Relaxed surfaces of Ir5Sn6Bi (I4mm)

Miller indices refer to the conventional cell with roughly a = 8.7 Å, c = 6.6 Å. A slab's termination, or an adsorbate's site, needn't be the most stable one. Unless it was free, the lattice is the bulk crystal's, which may come from another functional.

A (101) slab (2 Bi, 10 Ir and 12 Sn atoms), relaxed in r2SCAN with the first 10 atoms held:
24
Lattice="6.9209 0 0 1.5587 6.7431 0 0 0 23.9552" pbc="T T F"
Sn 4.463 3.549 9.935
Ir 2.302 1.831 9.974
Ir 8.473 6.738 10.32
Sn 6.881 2.339 11.501
Sn 3.828 6.177 11.501
Sn 2.904 2.309 12.547
Bi 7.199 5.725 12.454
Ir 5.005 3.98 12.607
Ir 7.664 3.366 13.903
Ir 5.005 6.709 13.903
Bi 1.563 1.243 7.054
Sn 5.879 4.675 7.438
Ir 8.005 6.365 7.767
Ir 6.589 2.409 8.782
Ir 3.831 5.877 8.782
Sn 4.496 0.63 9.099
Sn 1.626 4.238 9.099
Sn 5.174 1.81 14.811
Sn 2.928 4.634 14.811
Sn 1.235 0.982 14.995
Ir 7.62 6.06 15.157
Ir 5.411 4.303 15.289
Sn 7.51 3.802 16.803
Sn 5.396 6.461 16.803

A (101) slab (4 Bi, 20 Ir and 24 Sn atoms), relaxed in r2SCAN with the first 16 atoms held:
48
Lattice="6.9209 0 0 -3.1174 13.4862 0 0 0 24.9074" pbc="T T F"
Sn 6.022 0.715 10.887
Ir 3.861 2.433 10.926
Sn 4.463 7.458 10.887
Ir 2.302 9.176 10.926
Ir 1.552 4.27 11.272
Ir -0.007 11.013 11.272
Sn 1.518 1.925 12.454
Sn 3.828 4.83 12.454
Sn -0.04 8.668 12.454
Sn 2.27 11.573 12.454
Bi 0.279 5.282 13.406
Bi -1.28 12.025 13.406
Sn 4.463 1.955 13.499
Sn 2.904 8.698 13.499
Ir 6.564 0.284 13.56
Ir 5.005 7.027 13.56
Sn -1.418 9.23 7.267
Sn 2.869 6.283 7.372
Bi 3.181 2.874 8.043
Bi 1.849 9.666 8.009
Sn -0.972 6.272 8.227
Sn -2.577 13.051 8.385
Ir 1.172 4.689 8.612
Ir -0.474 11.295 8.631
Ir 1.228 1.863 9.749
Ir 3.856 5.137 9.684
Ir -0.319 8.585 9.7
Ir 2.253 11.857 9.743
Sn -0.833 3.664 10.039
Sn 0.041 13.473 10.056
Sn -2.403 10.48 10.229
Sn 1.508 6.722 10.272
Ir 2.276 0.953 14.845
Ir 4.981 4.332 14.837
Ir 0.735 7.638 14.792
Ir 3.307 11.088 14.827
Sn 2.945 6.341 15.623
Sn -0.147 2.403 15.716
Sn 1.063 10.059 15.745
Sn 2.8 3.291 15.998
Ir -0.958 11.776 16.039
Ir 0.654 4.974 16.087
Sn 1.257 13.247 16.118
Ir -1.545 6.896 16.217
Ir -3.052 13.349 16.163
Sn -2.115 9.428 16.267
Sn 0.653 7.284 17.649
Sn 5.354 4.684 17.684

A (211) slab (4 Bi, 20 Ir and 24 Sn atoms), relaxed in r2SCAN with the first 20 atoms held:
48
Lattice="6.9209 0 0 2.2447 10.5988 0 0 0 27.2936" pbc="T T F"
Ir 5.355 5.878 11.234
Ir 7.664 4.109 11.837
Ir 8.809 9.404 11.865
Sn 7.632 6.948 11.985
Sn 6.881 1.57 12.445
Bi 4.082 7.81 12.591
Sn 2.904 2.595 12.65
Ir 4.547 10.577 12.689
Sn 5.322 4.42 13.417
Sn 6.815 9.641 13.877
Sn 1.345 4.961 14.312
Ir 1.888 7.668 14.337
Ir 6.914 0.01 14.557
Ir 3.447 3.537 15.188
Ir 4.547 8.841 15.161
Sn 2.27 1.08 15.308
Sn 3.763 6.301 15.768
Bi 5.641 1.943 15.914
Ir 6.106 4.71 16.012
Sn 6.708 7.327 15.973
Sn 8.429 10.576 7.222
Sn 2.773 6.239 7.78
Ir 3.534 8.897 7.956
Ir 1.556 1.043 8.077
Sn 3.838 2.284 8.498
Ir 6.09 10.103 8.495
Ir 4.848 4.735 8.778
Sn 5.483 7.354 8.796
Bi 7.169 3.18 8.997
Sn 8.238 8.511 9.358
Ir 7.612 5.882 9.466
Sn 3.785 10.264 10.19
Sn 2.972 4.904 10.609
Sn 4.498 0.303 10.937
Ir 5.056 2.927 11.05
Sn 2.201 9.127 16.655
Sn 1.49 3.858 17.271
Ir 3.493 1.833 17.671
Sn 5.127 9.533 17.813
Ir 3.834 4.766 17.869
Ir 6.122 3.05 18.411
Ir 7.34 8.136 18.432
Sn 6.171 5.767 18.684
Sn 5.235 0.33 19.088
Ir 2.789 9.574 19.093
Sn 1.26 1.486 19.163
Bi 2.701 6.829 19.287
Sn 3.983 3.221 20.101

A (111) slab (5 Bi, 25 Ir and 30 Sn atoms), relaxed in r2SCAN with the first 24 atoms held:
60
Lattice="10.8339 0 0 -3.983 10.0752 0 0 0 25.7748" pbc="T T F"
Bi 9.198 1.112 11.697
Sn 3.711 1.16 11.776
Ir 6.395 1.192 11.828
Ir 2.677 3.72 11.81
Ir 8.094 3.69 11.828
Ir 4.375 6.218 11.81
Sn 7.136 6.198 11.776
Sn -2.559 9.107 11.845
Ir 1.425 6.398 12.106
Sn -0.093 4.257 12.154
Sn 2.858 8.597 12.154
Sn 5.324 3.747 12.463
Bi -0.202 7.504 13.93
Ir 8.094 0.037 14.043
Sn 1.719 2.515 14.01
Ir 9.792 2.535 14.043
Sn 5.144 7.552 14.01
Ir 2.677 0.007 14.062
Sn 2.858 5.423 14.078
Ir 7.829 7.584 14.062
Ir 6.842 2.714 14.339
Sn 5.324 0.573 14.387
Sn 8.275 4.914 14.387
Sn 10.741 0.063 14.696
Bi -1.86 8.632 7.05
Sn 0.113 3.644 7.436
Sn 3.504 8.631 7.436
Ir 6.585 1.149 7.517
Sn 3.827 1.567 7.53
Ir 8.203 3.529 7.517
Sn 6.8 5.94 7.53
Ir 1.152 1.082 7.649
Ir 6.268 8.606 7.649
Sn 9.296 1.046 7.693
Ir 5.46 3.654 7.822
Bi 3.639 4.893 9.266
Sn -1.773 4.915 9.555
Ir -2.695 7.43 9.578
Ir -1.049 9.85 9.578
Sn 1.628 9.917 9.555
Sn 6.866 2.698 9.691
Ir 0.91 4.863 9.713
Ir 2.663 7.441 9.713
Ir 10.798 0.025 9.892
Sn 1.455 2.218 9.976
Sn -0.036 7.391 10.038
Sn 5.323 7.907 9.976
Ir 2.464 3.89 16.179
Sn -0.185 3.974 16.17
Ir -1.274 6.417 16.196
Ir 4.139 6.353 16.179
Sn 3.088 8.786 16.17
Ir 0.415 8.901 16.196
Sn 8.344 1.693 16.335
Bi 5.309 3.757 16.402
Ir -2.395 8.996 16.375
Sn 2.849 1.22 16.66
Sn 6.764 6.977 16.66
Sn 1.464 6.371 17.137
Sn -0.992 8.041 18.419

A (001) slab (4 Bi, 20 Ir and 24 Sn atoms), relaxed in r2SCAN with the first 16 atoms held:
48
Lattice="8.6152 0 0 0 8.6152 0 0 0 27.7148" pbc="T T F"
Ir 4.308 2.171 12.336
Ir 2.171 4.308 12.336
Ir 6.444 4.308 12.336
Ir 4.308 6.444 12.336
Bi 0 0 13.799
Sn 4.308 0 13.916
Sn 0 4.308 13.916
Ir 4.308 4.308 14.4
Sn 2.452 2.452 14.471
Sn 6.163 2.452 14.471
Sn 2.452 6.163 14.471
Sn 6.163 6.163 14.471
Ir 2.136 0 15.621
Ir 6.479 0 15.621
Ir 0 2.136 15.621
Ir 0 6.479 15.621
Bi 0 0 7.072
Ir 4.308 4.308 7.948
Sn 2.421 2.421 7.987
Sn 6.194 2.421 7.987
Sn 2.421 6.194 7.987
Sn 6.194 6.194 7.987
Ir 1.996 0 9.111
Ir 6.619 0 9.111
Ir 0 1.996 9.111
Ir 0 6.619 9.111
Sn 4.308 0 10.355
Sn 0 4.308 10.355
Bi 4.308 4.308 10.542
Ir 0 0 11.183
Sn 1.857 1.857 11.206
Sn 6.759 1.857 11.206
Sn 1.857 6.759 11.206
Sn 6.759 6.759 11.206
Bi 4.308 4.308 17.031
Sn 4.308 0 17.06
Sn 0 4.308 17.06
Ir 0 0 17.505
Sn 1.762 1.762 18.11
Sn 6.854 1.762 18.11
Sn 1.762 6.854 18.11
Sn 6.854 6.854 18.11
Ir 4.308 2.152 18.705
Ir 2.152 4.308 18.705
Ir 6.464 4.308 18.705
Ir 4.308 6.464 18.705
Sn 4.308 0 20.144
Sn 0 4.308 20.144

A (312) slab (5 Bi, 25 Ir and 30 Sn atoms), relaxed in r2SCAN with the first 26 atoms held:
60
Lattice="6.9209 0 0 0.686 16.7981 0 0 0 26.0572" pbc="T T F"
Ir 4.547 10.736 10.944
Ir 2.988 14.954 10.927
Sn 2.204 12.344 11.02
Sn 1.345 4.91 11.424
Sn 5.149 13.309 11.424
Sn 2.27 0.909 11.633
Sn 6.815 9.583 11.923
Ir 3.447 3.341 12.001
Ir 1.888 7.558 11.984
Bi 5.641 1.635 12.398
Sn 0.646 14.946 12.536
Ir 2.238 10.398 12.782
Ir 6.106 4.328 13.041
Ir 4.547 8.545 13.024
Sn 3.763 5.936 13.117
Sn 6.708 6.9 13.521
Sn 3.59 15.299 13.521
Sn 4.514 11.298 13.73
Sn 1.453 3.175 14.02
Ir 3.447 1.15 14.081
Ir 5.691 13.73 14.098
Bi 0.965 12.024 14.495
Sn 2.204 8.537 14.633
Ir 3.797 3.989 14.879
Ir 6.106 2.137 15.121
Ir 1.429 14.717 15.138
Sn 4.312 1.138 7.444
Sn 3.101 5.457 7.677
Sn 0.363 2.179 8.03
Ir 5.111 3.667 8.036
Bi 2.245 14.657 8.049
Ir 7.172 16.511 8.229
Ir 5.39 6.305 8.743
Ir 0.754 4.731 8.792
Ir 2.229 0.44 8.982
Sn 2.896 3.021 9.407
Sn 0.746 7.422 9.419
Sn 6.628 11.42 9.36
Sn 5.196 15.876 9.777
Bi 4.057 8.204 10.034
Ir 7.278 14.021 10.001
Ir 1.778 9.795 10.108
Sn 5.367 4.504 10.517
Ir 6.894 0.023 10.76
Sn 5.956 16.329 15.354
Sn 1.278 0.503 15.58
Sn 5.148 8.639 15.747
Sn 6.15 4.794 15.863
Ir 0.425 7.164 16.111
Ir 5.763 11.388 16.109
Bi 2.69 5.697 16.712
Sn 3.458 14.007 16.696
Ir 5.996 14.125 16.737
Sn 3.872 2.065 16.769
Ir 2.831 8.442 17.071
Ir 1.331 12.476 17.174
Sn 0.589 9.77 17.368
Sn 3.514 10.955 17.427
Sn 1.031 15.117 18.165
Sn 6.031 12.418 18.801

A (112) slab (4 Bi, 20 Ir and 24 Sn atoms), relaxed in r2SCAN with the first 18 atoms held:
48
Lattice="6.9209 0 0 0 12.1838 0 0 0 25.6241" pbc="T T F"
Bi 1.837 0 10.775
Ir 1.552 6.092 11.304
Sn 1.518 3.467 11.367
Sn 1.518 8.716 11.367
Ir 6.564 1.51 11.662
Ir 6.564 10.673 11.662
Sn 4.463 3.046 12.323
Sn 4.463 9.138 12.323
Sn 3.828 6.092 12.612
Sn 4.571 0 13.012
Ir 2.302 1.51 13.096
Ir 2.302 10.673 13.096
Bi 0.279 6.092 13.666
Ir 6.914 0 14.195
Sn 6.881 2.624 14.258
Sn 6.881 9.559 14.258
Ir 5.005 4.581 14.553
Ir 5.005 7.602 14.553
Sn 0.525 0 7.315
Ir 5.193 1.376 7.624
Ir 5.193 10.808 7.624
Bi 3.288 6.092 7.736
Sn 2.939 2.674 8.301
Sn 2.939 9.51 8.301
Ir 2.924 0 8.403
Ir 1.305 4.645 9.017
Ir 1.305 7.539 9.017
Sn 6.073 3.066 9.321
Sn 6.073 9.118 9.321
Sn 5.24 0 9.852
Sn 6.123 6.092 9.936
Ir 3.933 4.597 10.198
Ir 3.933 7.587 10.198
Sn 2.898 3.143 15.123
Sn 2.898 9.04 15.123
Sn 2.235 0 15.503
Ir 0.692 4.548 16.024
Ir 0.692 7.636 16.024
Sn 2.889 6.092 16.365
Bi 5.933 0 16.819
Ir 5.398 6.092 16.88
Ir 3.631 1.507 17.095
Ir 3.631 10.676 17.095
Sn 5.256 3.528 17.217
Sn 5.256 8.655 17.217
Sn 1.506 2.736 17.922
Sn 1.506 9.448 17.922
Sn 0.531 6.092 18.496
